Relaxed crystal structures

KNdP4O12 (P21), relaxed in r2SCAN0:
{"group": "P2_1", "cell": {"a": 7.274, "b": 8.445, "c": 7.99, "beta": 91.91}, "sites": [["K", "2a", 0.2312, 0.0133, 0.2804], ["Nd", "2a", 0.2645, 0.6962, 0.7573], ["P", "2a", 0.0667, 0.0727, 0.9014], ["P", "2a", 0.1207, 0.444, 0.3963], ["P", "2a", 0.398, 0.2747, 0.8957], ["P", "2a", 0.5005, 0.5482, 0.3801], ["O", "2a", 0.0368, 0.2903, 0.3501], ["O", "2a", 0.0415, 0.5777, 0.2738], ["O", "2a", 0.0631, 0.6038, 0.9638], ["O", "2a", 0.1093, 0.502, 0.5699], ["O", "2a", 0.1838, 0.9312, 0.9258], ["O", "2a", 0.1887, 0.2257, 0.8746], ["O", "2a", 0.3326, 0.9481, 0.6134], ["O", "2a", 0.3289, 0.437, 0.3447], ["O", "2a", 0.415, 0.4345, 0.823], ["O", "2a", 0.4632, 0.2453, 0.0704], ["O", "2a", 0.4699, 0.6486, 0.5285], ["O", "2a", 0.4928, 0.6524, 0.2158]]}

KNdF4 (Pnma), relaxed in r2SCAN0:
{"group": "Pnma", "cell": {"a": 6.189, "b": 3.727, "c": 15.497}, "sites": [["K", "4c", 0.2788, 0.75, 0.2031], ["Nd", "4c", 0.2516, 0.25, 0.4392], ["F", "4c", 0.3635, 0.75, 0.5359], ["F", "4c", 0.9954, 0.75, 0.4413], ["F", "4c", 0.3976, 0.75, 0.3656], ["F", "4c", 0.0895, 0.25, 0.3059]]}

NaNdF4 (P3), relaxed in r2SCAN0:
{"group": "P3", "cell": {"a": 6.05, "c": 7.39}, "sites": [["Nd", "1b", "1/3", "2/3", 0.125], ["Nd", "1b", "1/3", "2/3", 0.6387], ["Nd", "1c", "2/3", "1/3", 0.3741], ["Na", "1c", "2/3", "1/3", 0.8714], ["Na", "1a", 0, 0, 0.4806], ["Na", "1a", 0, 0, 0.9776], ["F", "3d", 0.374, 0.299, 0.143], ["F", "3d", 0.378, 0.3015, 0.6096], ["F", "3d", 0.6025, 0.6909, 0.3807], ["F", "3d", 0.6042, 0.6942, 0.8812]]}

NaCaNdF6 (P3), relaxed in r2SCAN0:
{"group": "P3", "cell": {"a": 5.998, "c": 3.659}, "sites": [["Nd", "1b", "1/3", "2/3", 0.26], ["Ca", "1c", "2/3", "1/3", 0.7451], ["Na", "1a", 0, 0, 0.9773], ["F", "3d", 0.3847, 0.3028, 0.249], ["F", "3d", 0.6069, 0.6921, 0.758]]}

LiNdBe2F8 (P21), relaxed in r2SCAN:
{"group": "P2_1", "cell": {"a": 6.55, "b": 7.228, "c": 6.29, "beta": 100.46}, "sites": [["Nd", "2a", 0.0401, 0.159, 0.8549], ["Li", "2a", 0.4647, 0.653, 0.48], ["Be", "2a", 0.0293, 0.1617, 0.3624], ["Be", "2a", 0.4527, 0.8497, 0.1378], ["F", "2a", 0.0072, -0.0046, 0.2009], ["F", "2a", 0.0556, 0.3285, 0.2112], ["F", "2a", 0.2157, 0.1416, 0.5489], ["F", "2a", 0.8469, 0.1808, 0.4847], ["F", "2a", 0.4941, 0.9316, 0.368], ["F", "2a", 0.329, 0.6648, 0.1709], ["F", "2a", 0.3059, 0.9584, 0.9664], ["F", "2a", 0.6534, 0.8156, 0.054]]}

LiCaNdF6 (P3), relaxed in r2SCAN:
{"group": "P3", "cell": {"a": 5.772, "c": 3.745}, "sites": [["Nd", "1b", "1/3", "2/3", 0.255], ["Ca", "1c", "2/3", "1/3", 0.7366], ["Li", "1a", 0, 0, -0.0037], ["F", "3d", 0.3685, 0.2811, 0.2361], ["F", "3d", 0.6217, 0.7086, 0.7546]]}

LiCaNdF6 (P3), relaxed in r2SCAN0:
{"group": "P3", "cell": {"a": 5.75, "c": 3.727}, "sites": [["Nd", "1b", "1/3", "2/3", 0.255], ["Ca", "1c", "2/3", "1/3", 0.7365], ["Li", "1a", 0, 0, 0.996], ["F", "3d", 0.3687, 0.2812, 0.2358], ["F", "3d", 0.6211, 0.7084, 0.7547]]}

Li2Ca2NdYF12 (P3), relaxed in r2SCAN0:
{"group": "P3", "cell": {"a": 5.725, "c": 7.316}, "sites": [["Nd", "1b", "1/3", "2/3", 0.1268], ["Y", "1b", "1/3", "2/3", 0.6269], ["Ca", "1c", "2/3", "1/3", 0.3715], ["Ca", "1c", "2/3", "1/3", 0.8645], ["Li", "1a", 0, 0, 0.9931], ["Li", "1a", 0, 0, 0.5026], ["F", "3d", 0.3656, 0.2773, 0.1171], ["F", "3d", 0.3724, 0.2974, 0.619], ["F", "3d", 0.6178, 0.7076, 0.3839], ["F", "3d", 0.6174, 0.7082, 0.8693]]}

Li2Ca2NdLuF12 (P3), relaxed in r2SCAN0:
{"group": "P3", "cell": {"a": 5.713, "c": 7.269}, "sites": [["Nd", "1b", "1/3", "2/3", 0.1265], ["Lu", "1b", "1/3", "2/3", 0.6266], ["Ca", "1c", "2/3", "1/3", 0.3725], ["Ca", "1c", "2/3", "1/3", 0.8632], ["Li", "1a", 0, 0, 0.9911], ["Li", "1a", 0, 0, 0.5053], ["F", "3d", 0.3646, 0.2757, 0.1168], ["F", "3d", 0.3736, 0.3028, 0.6193], ["F", "3d", 0.6164, 0.7075, 0.3863], ["F", "3d", 0.6161, 0.7083, 0.8663]]}

Li2Ca2NdYF12 (Pc), relaxed in r2SCAN0:
{"group": "Pc", "cell": {"a": 5.726, "b": 7.317, "c": 11.453, "beta": 119.97}, "sites": [["Nd", "2a", 0.6666, 0.002, 0.1667], ["Y", "2a", 0.6667, 0.502, 0.1667], ["Ca", "2a", 0.3335, 0.2564, 0.3337], ["Ca", "2a", 0.3334, 0.7492, 0.3334], ["Li", "2a", -0.0001, 0.8693, 0.0002], ["Li", "2a", 0.0002, 0.3791, 0.0002], ["F", "2a", 0.2773, 0.9938, 0.1826], ["F", "2a", 0.0881, 0.9916, 0.8613], ["F", "2a", 0.6341, 0.9939, 0.9558], ["F", "2a", 0.2975, 0.4962, 0.1861], ["F", "2a", 0.0749, 0.4935, 0.8513], ["F", "2a", 0.6274, 0.4964, 0.9625], ["F", "2a", 0.7073, 0.2593, 0.8088], ["F", "2a", 0.9102, 0.2623, 0.1463], ["F", "2a", 0.3827, 0.2596, 0.0451], ["F", "2a", 0.708, 0.7446, 0.8089], ["F", "2a", 0.9097, 0.7476, 0.1461], ["F", "2a", 0.3829, 0.7449, 0.0455]]}

Li2Ca2NdYF12 (C2), relaxed in r2SCAN0:
{"group": "C2", "cell": {"a": 5.374, "b": 16.344, "c": 5.259, "beta": 95.34}, "sites": [["Li", "2a", 0, 0, 0], ["Li", "2a", 0, 0.6993, 0], ["Y", "2b", 0, 0.5161, 0.5], ["Nd", "2b", 0, 0.177, 0.5], ["Ca", "2a", 0, 0.3491, 0], ["Ca", "2b", 0, 0.8498, 0.5], ["F", "4c", 0.1585, 0.0724, 0.264], ["F", "4c", 0.3553, 0.1149, 0.7306], ["F", "4c", 0.2497, 0.2601, 0.2559], ["F", "4c", 0.7496, 0.2675, 0.2379], ["F", "4c", 0.762, 0.9432, 0.237], ["F", "4c", 0.282, 0.9213, 0.2773]]}

Li2Ca2NdYF12 (P1), relaxed in r2SCAN0:
{"group": "P1", "cell": {"a": 6.263, "b": 6.8, "c": 6.849, "alpha": 61.4, "beta": 63, "gamma": 62.7}, "sites": [["Li", "1a", 0, 0, 0], ["Li", "1a", 0.4381, 0.0513, 0.0833], ["Ca", "1a", 0.0712, 0.6358, 0.6456], ["Ca", "1a", 0.4317, 0.0265, 0.5457], ["Nd", "1a", 0.777, 0.4251, 0.4439], ["Y", "1a", 0.4281, 0.5287, 0.0429], ["F", "1a", 0.0292, 0.259, 0.7002], ["F", "1a", 0.0305, 0.6864, 0.275], ["F", "1a", 0.1579, 0.7842, 0.8249], ["F", "1a", 0.2001, 0.2636, 0.2555], ["F", "1a", 0.3638, 0.9181, 0.9543], ["F", "1a", 0.4226, 0.4059, 0.4132], ["F", "1a", 0.4376, 0.7902, 0.3811], ["F", "1a", 0.4395, 0.3623, 0.8078], ["F", "1a", 0.6669, 0.1393, 0.1363], ["F", "1a", 0.6777, 0.6515, 0.6781], ["F", "1a", 0.795, 0.5287, 0.0497], ["F", "1a", 0.814, 0.0316, 0.5438]]}
